Relaxed structures from a DFT study of gaseous RuF(CO)2; name: dicarbonylfluororuthenium

They can include metastable forms and fragments. An ion may have rearranged or come apart. Learned potentials proposed many of the starting structures.

The neutral form of RuF(CO)2 (2 C, 1 F, 2 O and 1 Ru atoms, doublet), relaxed in ωB97X-D3(BJ):
6
pbc="F F F"
Ru 0.239 -0.619 -0.589
F 0.971 -1.325 -2.21
C 0.199 1.177 -0.284
O 0.187 2.306 -0.115
C -0.555 -0.716 1.086
O -1.042 -0.823 2.113

The cation of RuF(CO)2 (2 C, 1 F, 2 O and 1 Ru atoms, charge +1, singlet), relaxed in ωB97X-D3(BJ):
6
pbc="F F F"
Ru -0.479 -0.433 -0.943
F 1.152 -1.227 -1.239
C 0.126 1.274 -0.478
O 0.54 2.277 -0.191
C -0.647 -0.823 0.878
O -0.691 -1.069 1.972

The anion of RuF(CO)2 (2 C, 1 F, 2 O and 1 Ru atoms, charge -1, singlet), relaxed in ωB97X-D3(BJ):
6
pbc="F F F"
Ru 0.279 -0.488 -0.659
F 0.906 -1.616 -2.152
C 0.237 1.219 -0.163
O 0.222 2.35 0.139
C -0.549 -0.663 0.905
O -1.096 -0.803 1.929
